Relaxed point defects in HfAgCsTe3 (Cmcm)

Each is one defect in a periodic cell, named by the atoms that it adds and removes. Nearby atoms may have rearranged, and its site needn't be the most stable one. Unless it was free, the lattice is the bulk crystal's, which may come from another functional.

One Ag vacancy (Ag9Cs10Hf10Te30), relaxed in r2SCAN+rVV10:
59
Lattice="0 0 11.1787 -10.5312 -8.3674 0 0 -16.7349 22.3575" pbc="T T T"
Cs -4.146 -4.208 2.795
Te -8.429 -10.35 5.203
Te -2.102 -1.982 5.203
Hf -6.306 -8.349 5.59
Te -4.19 -6.374 5.959
Cs -8.424 -12.598 8.384
Te -6.32 -9.402 8.384
Ag -8.435 -7.621 8.384
Ag -4.212 -7.624 8.384
Cs -2.107 -4.231 8.384
Te 0 -1.044 8.384
Te -4.19 -6.374 10.809
Te 0 -6.371 10.771
Hf -2.071 -8.406 11.206
Hf -6.306 -8.349 11.178
Te -4.243 -10.367 11.576
Te -8.429 -10.35 11.565
Te -2.102 -1.982 11.565
Te -8.638 -15.83 13.973
Cs -6.385 -12.575 13.973
Ag -8.417 -9.076 13.973
Ag -4.13 -9.05 13.973
Te -1.894 -7.463 13.973
Te -6.296 -7.311 13.973
Cs 0 -4.163 13.973
Te 0 -10.304 16.24
Te -4.243 -10.367 16.371
Hf -8.46 -16.774 16.741
Hf -2.071 -8.406 16.741
Te -6.341 -14.741 17.138
Te 0 -6.371 17.176
Te -8.411 -17.799 19.563
Te -4.211 -17.769 19.563
Ag -6.319 -15.992 19.563
Ag -2.096 -15.988 19.563
Cs -4.227 -12.595 19.563
Cs 0 -12.507 19.563
Te -2.12 -9.431 19.563
Ag 0 -7.677 19.563
Te -8.425 -23.089 21.974
Te -6.341 -14.741 21.988
Te -2.106 -14.721 21.974
Hf -8.46 -16.774 22.385
Hf -4.225 -16.716 22.357
Hf 0 -16.722 22.358
Te -6.288 -18.734 22.755
Te 0 -10.304 22.886
Cs -8.419 -20.834 25.152
Ag -6.402 -17.418 25.152
Ag -2.114 -17.443 25.152
Te -4.235 -15.679 25.152
Te 0 -15.665 25.152
Cs -2.112 -12.466 25.152
Te -6.288 -18.734 27.55
Hf -4.225 -16.716 27.948
Hf 0 -16.722 27.946
Te -8.425 -23.089 28.33
Te -2.106 -14.721 28.33
Cs -6.305 -20.963 30.742
